Relaxed structures: amorphous Si50B26P24 oxide

A learned potential made each cell by melting and quenching, and DFT then relaxed it at 0 K.

A cell of the glass, with its volume free (B8O66P8Si17), relaxed in r2SCAN+rVV10:
99
Lattice="11.1156 0 0 0 11.1156 0 0 0 11.1156" pbc="T T T"
Si 0.896 7.76 0.049
O 7.474 3.191 0.162
O 10.95 6.54 0.324
O 7.061 8.426 0.369
O 1.876 1.1 0.452
Si 5.44 8.784 0.584
O 10.715 0.518 0.658
Si 9.138 0.785 0.807
O 4.119 4.945 0.805
O 4.576 7.51 1.04
O 8.713 5.863 1.087
O 4.255 1.539 1.442
O 1.473 8.364 1.417
O 8.525 10.513 1.392
B 7.762 2.837 1.614
P 10.101 6.274 1.61
Si 7.413 9.41 1.641
B 7.636 5.215 1.736
O 6.469 5.896 1.681
Si 4.889 6.037 1.711
Si 2.791 0.906 1.771
O 8.952 2.047 1.758
O 5.829 9.889 1.761
O 6.634 1.897 1.99
O 2.909 10.435 2.015
O 10.758 4.954 2.195
O 7.793 4.043 2.356
P 5.24 2.104 2.561
O 10.139 7.375 2.573
Si 2.108 9.191 2.633
O 4.856 3.425 3.047
O 7.717 8.527 2.99
O 2.265 1.599 3.131
O 4.289 6.009 3.211
O 1.599 6.176 3.488
O 3.138 8.281 3.483
Si 0.417 5.082 3.617
O 5.035 0.991 3.682
O 1.045 9.692 3.756
Si 3.056 6.736 3.892
O 1.122 3.719 4.007
Si 1.9 2.411 4.463
P 7.622 8.88 4.489
O 8.587 10.104 4.632
O 10.399 5.462 4.744
B 5.701 0.793 4.859
O 7.031 1.109 4.957
O 6.299 9.117 5.062
O 8.408 7.677 5.163
O 9.678 1.262 5.304
O 0.92 1.505 5.357
Si 1.214 9.644 5.372
Si 8.344 0.369 5.497
B 10.927 0.749 5.503
O 3.106 2.78 5.525
O 3.106 6.603 5.549
O 2.718 10.046 5.793
O 5.002 0.365 5.939
O 1.11 8.067 5.857
O 11.093 10.551 5.885
B 10.677 5.918 5.97
O 0.895 5.75 6.413
P 1.915 6.909 6.492
P 8.368 7.182 6.686
Si 3.765 10.815 6.723
O 9.81 6.545 6.813
Si 3.229 2.47 7.106
O 7.27 6.32 7.05
O 8.201 11.099 7.052
O 2.953 0.922 7.434
O 8.523 8.496 7.511
O 4.823 2.692 7.662
O 2.452 7.095 7.865
O 4.425 9.912 7.89
O 2.267 3.42 7.97
O 0.667 9.306 8.1
Si 8.294 9.965 8.175
P 5.422 2.318 9.036
O 1.208 5.368 9.044
O 6.902 10.041 8.984
O 6.943 2.436 9.063
O 9.604 10.228 9.108
P 1.332 3.839 9.208
B 2.344 6.333 9.186
Si 5.324 10.325 9.154
O 0.112 3.056 9.304
P 0.014 9.874 9.267
O 5.077 0.859 9.406
O 3.606 5.631 9.384
O 0.746 0.055 9.76
O 4.821 3.269 10.062
O 2.064 7.273 10.215
B 7.668 2.284 10.334
O 4.772 9.53 10.432
O 8.388 1.136 10.481
O 2.299 3.658 10.453
Si 3.733 4.458 10.463
O 11.082 8.942 10.514
B 0.723 0.608 11.042

A cell of the glass, with its volume free (B10O69P8Si17), relaxed in r2SCAN+rVV10:
104
Lattice="11.1149 0 0 0 11.1149 0 0 0 11.1149" pbc="T T T"
O 3.516 4.832 0.386
O 3.623 10.729 0.795
O 9.81 4.516 0.93
Si 2.048 5.193 0.879
B 6.927 3.674 1.007
Si 10.803 3.266 1.123
Si 9.414 6.077 1.061
Si 6.683 1.059 1.208
O 1.189 3.856 1.18
O 7.48 2.483 1.291
Si 6.625 7.29 1.307
O 0.738 9.029 1.268
O 5.145 1.349 1.49
O 7.912 6.374 1.575
B 4.13 0.402 1.837
O 5.964 4.145 1.932
O 6.812 8.739 1.946
O 10.416 6.932 1.998
O 7.494 0.114 2.225
O 2.122 6.063 2.247
O 5.453 6.548 2.248
O 9.353 9.341 2.163
Si 10.725 8.5 2.274
O 2.936 1.245 2.445
O 10.37 2.663 2.602
Si 7.876 9.737 2.653
P 5.483 5.172 2.938
O 4.624 10.675 2.948
O 4.06 4.819 3.407
O 9.037 4.691 3.476
P 9.538 3.35 3.75
Si 2.653 5.669 3.706
O 0.28 8.748 3.743
O 1.266 10.934 3.692
P 2.3 0.968 3.778
O 8.454 2.284 4.068
B 1.284 9.596 4.103
O 1.531 2.211 4.169
O 6.362 5.163 4.169
O 5.802 1.594 4.311
O 7.838 9.683 4.276
Si 4.874 0.234 4.37
O 1.605 4.738 4.484
O 3.005 6.938 4.597
O 2.322 9.177 4.847
O 3.366 0.72 4.875
O 10.499 3.323 5.003
Si 7.166 2.061 5.057
Si 1.002 3.403 5.129
B 2.405 7.903 5.354
O 5.557 10.335 5.423
B 6.323 4.719 5.548
Si 7.168 10.314 5.598
O 6.883 3.479 5.783
O 7.621 0.744 5.916
O 5.797 5.577 6.409
O 1.856 7.605 6.569
O 1.04 0.824 6.683
O 1.49 3.281 6.657
O 7.595 9.32 6.824
P 1.589 1.916 7.479
O 4.784 3.797 7.625
O 3.305 9.331 7.682
O 3.096 1.771 7.837
P 2.066 8.598 7.828
O 0.773 9.37 8.015
Si 5.556 5.271 8.092
O 9.616 9.403 8.244
P 8.145 9.574 8.248
O 5.763 7.04 8.362
Si 4.373 2.537 8.515
O 7.075 4.783 8.452
O 5.55 1.408 8.611
O 7.727 11.002 8.561
O 0.877 2.255 8.822
O 11.033 6.193 8.847
O 2.112 4.903 8.89
O 2.09 7.452 8.972
B 10.875 9.723 9.027
O 7.545 8.522 9.198
Si 6.941 1.08 9.347
O 7.9 2.384 9.316
O 9.424 4.533 9.337
P 1.399 6.1 9.325
O 10.828 0.003 9.426
Si 7.903 3.985 9.532
P 5.975 8.04 9.49
O 4.726 5.319 9.559
B 9.936 5.762 9.602
O 5.162 9.226 9.651
O 4.045 3.056 10.023
Si 0.495 1.233 10.067
O 10.94 8.882 10.192
B 4.054 4.409 10.288
O 2.029 9.671 10.549
O 9.469 6.545 10.613
O 6.852 0.487 10.827
O 1.87 0.878 10.855
O 1.281 6.165 10.907
O 6.233 7.271 10.859
O 7.192 4.342 10.986
B 0.857 9.158 11.019
O 10.697 2.122 11.111
B 2.559 10.814 11.112

A cell of the glass, with its volume free (B8O66P8Si17), relaxed in r2SCAN+rVV10:
99
Lattice="11.2042 0 0 0 11.2042 0 0 0 11.2042" pbc="T T T"
O 2.532 4.603 0.284
O 4.991 9.373 0.291
O 9.118 6.639 0.806
O 4.032 0.534 0.892
Si 1.735 3.351 0.938
B 5.976 4.851 1.176
Si 8.982 1.052 1.401
O 7.394 1.37 1.53
O 6.678 3.825 1.63
P 5.214 8.598 1.607
O 3.949 7.587 1.687
O 6.469 7.87 1.672
O 9.886 2.287 1.808
O 2.763 2.526 1.84
O 0.519 3.849 1.8
O 4.774 5.223 1.824
Si 3.815 1.406 2.232
O 9.263 10.888 2.231
Si 9.663 6.264 2.283
O 0.056 6.59 2.318
Si 6.722 2.477 2.525
O 9.384 4.734 2.595
P 4.013 6.279 2.605
O 5.212 1.966 2.777
O 2.574 5.835 2.753
O 4.945 9.605 2.764
Si 10.516 3.58 2.943
O 3.186 0.336 3.294
O 8.858 7.279 3.251
Si 1.032 5.894 3.431
B 8.814 10.764 3.514
O 7.641 2.531 3.842
O 0.127 9.248 3.802
O 8.111 9.596 3.815
Si 3.809 10.142 3.814
O 4.69 6.683 3.895
O 2.669 8.989 3.855
O 0.352 4.592 4.029
O 6.708 5.31 4.049
B 8.852 1.948 4.179
O 10.009 2.658 4.236
B 6.165 6.429 4.176
O 3.477 3.616 4.281
P 8.185 8.153 4.295
O 8.833 0.574 4.406
O 6.732 7.716 4.526
P 1.257 8.624 4.478
O 1.289 7.067 4.555
O 4.493 10.45 5.244
O 4.478 1.621 5.546
P 3.563 2.916 5.544
O 9.046 8.06 5.531
B 4.109 0.347 5.962
O 1.448 8.999 5.966
O 2.162 2.392 6.068
O 0.579 0.169 6.635
O 4.174 3.806 6.672
O 8.066 9.943 6.693
B 8.944 8.833 6.775
O 3.205 0.227 6.979
Si 1.831 1.111 7.037
Si 0.489 9.778 7.039
O 10.271 9.142 7.224
O 6.662 0.448 7.677
O 8.321 7.779 7.746
B 7.64 10.606 7.82
Si 4.513 3.855 8.252
O 1.358 9.563 8.379
O 1.582 1.677 8.515
O 5.623 4.967 8.619
O 8.9 11.184 8.591
O 5.143 2.434 8.695
O 7.072 9.63 8.884
Si 6.262 1.313 8.967
O 3.125 4.282 8.984
P 7.575 8.213 8.974
O 6.362 7.331 9.299
O 10.307 1.865 9.388
O 7.728 1.972 9.518
P 8.998 1.074 9.615
O 9.35 5.732 9.646
Si 0.669 1.471 9.821
Si 5.616 6.009 9.856
O 1.476 6.326 9.863
Si 1.786 9.953 9.865
O 3.297 10.524 9.895
Si 2.776 5.399 10.122
O 5.721 0.38 10.161
O 4.077 6.376 10.205
O 8.508 8.106 10.225
O 0.769 11.141 10.347
B 0.979 7.482 10.376
P 9.488 6.864 10.541
O 10.835 7.649 10.572
O 1.746 8.571 10.708
O 1.187 2.464 10.92
Si 4.517 10.835 10.892
O 9.128 0.525 11.037
O 6.304 5.424 11.183

A cell of the glass, with its volume free (B8O64P8Si16), relaxed in r2SCAN+rVV10:
96
Lattice="10.9404 0 0 0 10.9404 0 0 0 10.9404" pbc="T T T"
P 5.673 0.071 0.104
Si 9.942 2.323 0.202
O 9.343 6.721 0.181
O 6.99 10.175 0.2
O 4.384 5.263 0.28
B 4.985 4.044 0.406
P 1.979 8.192 0.647
O 4.316 2.981 0.942
O 1.088 5.609 0.913
O 9.307 9.278 0.856
O 2.455 9.617 0.916
O 5.181 7.592 1.07
O 5.1 0.29 1.437
O 2.415 1.097 1.437
B 9.661 6.186 1.426
Si 7.868 9.637 1.488
O 9.76 2.398 1.829
O 9.186 4.961 1.784
Si 3.217 2.4 1.938
O 1.864 7.545 2.007
B 0.915 6.395 2.141
O 7.113 8.368 2.147
O 2.114 3.602 2.219
O 10.522 6.87 2.214
B 5.78 8.009 2.208
Si 2.375 10.619 2.225
Si 9.348 3.681 2.734
O 8.034 10.75 2.658
O 0.929 10.444 2.987
O 1.336 5.672 3.322
O 3.44 10.177 3.33
O 3.582 1.943 3.438
P 2.41 4.599 3.415
O 5.066 8.127 3.363
O 8.013 3.616 3.581
O 3.81 4.939 3.599
O 5.768 2.592 3.758
O 10.475 3.719 3.946
B 0.428 0.219 4.014
O 0.768 1.578 4.03
B 4.649 2.021 4.245
Si 4.619 9.458 4.17
Si 7.482 10.794 4.199
O 5.93 10.409 4.278
Si 7.119 2.785 4.612
O 10.33 8.178 4.584
O 1.873 3.726 4.678
O 7.776 1.311 4.834
P 0.549 2.92 4.754
O 10.568 10.701 5.027
O 8.32 9.7 5.081
P 9.811 9.31 5.312
O 4.599 1.517 5.507
O 4.021 9.183 5.644
O 6.887 3.601 5.977
O 0.155 2.74 6.186
O 2.345 1.924 6.789
Si 3.936 1.921 6.915
B 4.208 8.678 6.896
O 9.906 9.11 6.869
O 5.04 7.593 7.026
B 1.247 2.696 7.295
O 4.609 3.328 7.368
Si 6.13 3.884 7.377
O 1.639 4.102 7.418
O 6.047 5.463 7.697
O 4.395 0.796 7.979
O 7.349 7.599 8.036
O 3.576 9.241 7.98
P 6.041 6.974 8.059
O 3.157 5.931 8.279
P 9.586 9.81 8.257
O 8.434 10.692 8.292
O 0.653 2.135 8.448
O 6.985 3.12 8.517
O 0.032 10.472 8.533
P 2.063 5.015 8.561
Si 3.682 10.597 8.852
O 0.731 5.688 9.176
O 9.594 8.592 9.238
Si 0.762 0.783 9.283
O 2.278 0.2 9.455
O 5.35 7.075 9.465
O 2.24 4.087 9.885
Si 6.979 2.658 10.05
O 4.722 10.233 10.082
O 6.046 1.33 10.228
O 8.452 2.269 10.535
Si 0.862 4.757 10.555
O 10.88 1.074 10.676
O 10.628 3.698 10.683
O 2.991 7.505 10.659
Si 4.505 6.805 10.798
Si 9.929 8.198 10.766
O 0.647 8.285 10.83
O 6.272 3.851 10.903

A cell of the glass, with its volume free (B10O69P8Si17), relaxed in r2SCAN+rVV10:
104
Lattice="11.0535 0 0 0 11.0535 0 0 0 11.0535" pbc="T T T"
O 0.065 0.222 0.249
B 5.059 0.784 0.266
O 0.234 2.654 0.256
B 1.081 3.953 0.342
O 7.81 7.892 0.263
O 1.428 8.941 0.292
P 3.681 3.108 0.363
O 4.753 4.234 0.356
P 8.553 9.274 0.378
P 10.362 1.54 0.56
O 2.846 6.655 0.58
O 4.277 1.866 1.024
O 2.396 3.538 1.06
O 0.312 4.944 1.092
O 5.164 10.695 1.211
P 9.86 5.2 1.268
O 8.948 4.08 1.473
O 4.379 8.397 1.643
O 8.635 9.8 1.734
Si 3.653 6.92 1.941
O 9.849 1.468 2.011
P 4.333 9.84 2.128
O 2.849 10.243 2.194
O 4.907 5.996 2.338
O 9.764 6.376 2.325
O 0.745 0.526 2.847
O 7.192 6.31 2.869
B 10.546 0.932 3.064
O 2.546 6.89 3.096
B 5.956 5.866 3.227
O 10.86 3.722 3.535
Si 8.65 6.49 3.535
O 4.884 9.885 3.537
Si 2.016 10.857 3.497
O 3.036 0.92 3.988
O 9.877 0.714 4.234
O 8.677 7.944 4.223
O 5.814 5.28 4.444
O 7.295 9.971 4.382
O 4.636 3.007 4.467
O 1.566 9.706 4.488
O 9.057 5.276 4.57
P 10.017 4.032 4.685
Si 2.853 6.704 4.689
B 8.316 9.14 4.766
Si 5.77 10.18 4.901
Si 4.034 1.625 5.008
O 8.954 2.837 4.965
O 3.188 5.155 5.03
O 4.136 7.633 4.96
B 9.215 1.519 5.054
Si 4.636 4.462 5.193
O 5.304 0.644 5.291
O 1.591 7.295 5.51
O 9.072 9.557 5.842
Si 1.733 8.88 5.899
O 10.76 4.157 5.991
O 5.531 9.174 6.089
O 3.047 2.117 6.221
B 4.35 8.341 6.247
O 0.857 0.817 6.34
O 8.754 0.906 6.285
O 3.168 9.21 6.528
B 9.242 10.597 6.633
O 4.997 4.276 6.767
O 0.505 9.165 6.887
P 1.771 1.729 7.047
O 7.212 2.942 6.994
O 4.553 7.365 7.285
B 10.892 3.782 7.404
Si 8.454 2.105 7.568
O 1.16 3.03 7.554
Si 5.811 3.28 7.727
O 9.798 2.868 7.831
O 9.878 10.559 7.815
B 0.044 9.895 7.904
O 4.992 1.904 8.022
O 10.974 4.981 8.147
O 2.555 5.799 8.243
O 2.467 1.032 8.294
Si 3.769 6.861 8.55
O 7.811 1.155 8.702
Si 1.154 5.473 9.031
O 8.067 6.815 8.995
Si 3.843 1.436 9.056
O 0.685 9.97 9.098
O 6.161 3.91 9.173
O 3.134 8.068 9.462
O 4.821 6.13 9.554
O 3.457 2.794 9.92
O 0.841 6.858 9.864
O 4.324 0.371 10.145
O 1.433 4.342 10.132
Si 5.656 4.992 10.244
Si 7.698 0.8 10.268
P 8.075 6.57 10.421
O 7.835 10.224 10.412
Si 2.062 7.636 10.589
Si 0.281 9.805 10.628
O 9.926 8.991 10.746
O 9.073 1.552 10.798
O 6.384 1.29 11.011
O 6.956 5.638 10.998
O 9.431 6.001 10.972

A cell of the glass, with its volume free (B8O66P8Si17), relaxed in r2SCAN+rVV10:
99
Lattice="11.2406 0 0 0 11.2406 0 0 0 11.2406" pbc="T T T"
O 7.089 5.167 0.164
O 3.389 6.548 0.576
O 4.055 9.093 0.604
O 8.918 9.627 0.675
B 0.928 0.138 0.922
O 3.366 4.256 1.006
O 2.159 10.818 1.025
O 6.013 3.027 1.081
P 2.982 2.877 1.398
O 11.106 8.98 1.365
Si 3.542 7.805 1.49
B 9.86 9.53 1.619
O 1.405 2.982 1.714
O 2.024 8.163 2.014
O 0.344 0.661 2.053
B 0.735 8.418 2.283
O 3.6 2.028 2.398
O 4.6 7.408 2.654
Si 0.628 2.047 2.803
O 9.654 10.129 2.852
O 7.108 5.606 3.011
O 7.088 10.371 3.067
O 10.397 2.727 3.192
O 0.148 8.133 3.495
O 4.186 9.495 3.581
P 8.395 10.62 3.633
O 8.706 0.991 3.747
B 4.744 8.225 3.722
O 8.113 3.397 3.774
P 9.197 2.394 4.089
P 7.543 4.924 4.204
O 1.239 1.937 4.303
O 2.241 11.062 4.306
Si 3.122 9.803 4.747
O 2.182 8.465 4.841
O 5.186 7.819 4.95
B 1.877 0.938 4.974
O 8.718 5.5 5.02
P 0.678 8.103 4.966
O 8.698 10.144 5.058
O 6.418 4.447 5.194
O 0.713 6.574 5.258
O 9.542 2.405 5.595
O 11.164 8.935 5.896
O 8.16 7.662 6.071
O 0.02 4.269 6.222
O 3.906 9.853 6.158
O 2.114 0.998 6.321
Si 5.143 8.782 6.286
Si 8.043 9.226 6.274
O 6.479 9.662 6.319
B 8.609 6.307 6.365
Si 0.121 5.852 6.6
Si 6.435 4.574 6.839
Si 10.362 3.116 6.863
O 9.907 6.35 6.988
O 7.668 5.537 7.153
O 6.434 3.022 7.412
O 5.117 5.276 7.447
O 0.074 2.037 7.543
O 4.935 7.913 7.603
O 8.629 9.933 7.594
Si 1.35 1.103 7.717
O 1.253 6.07 7.749
O 9.304 3.528 8.037
O 0.817 11 8.401
Si 5.075 6.557 8.466
O 7.123 0.744 8.663
O 2.442 1.733 8.782
Si 6.386 2.171 8.782
Si 8.178 10.759 8.902
O 11.096 4.617 9.247
O 4.818 1.834 9.267
Si 1.088 5.678 9.32
O 6.467 6.675 9.304
O 9.567 0.172 9.396
P 9.654 4.128 9.493
O 3.845 6.426 9.458
O 8.858 5.464 9.58
Si 11.007 10.748 9.621
O 10.899 9.126 9.766
P 3.488 1.399 9.851
O 6.917 3.149 9.953
O 7.62 9.664 9.967
O 2.179 4.777 10.079
O 0.702 7.025 10.123
B 0.774 8.379 10.052
O 3.588 11.119 10.084
Si 7.629 6.253 10.306
O 1.965 9.044 10.252
O 4.955 4.461 10.434
O 9.528 3.182 10.585
Si 3.566 5.344 10.765
B 8.244 8.932 10.946
O 0.306 0.226 10.963
O 8.199 7.572 11.035
O 3.036 2.086 11.123
Si 2.939 9.979 11.118
P 6.216 3.89 11.177
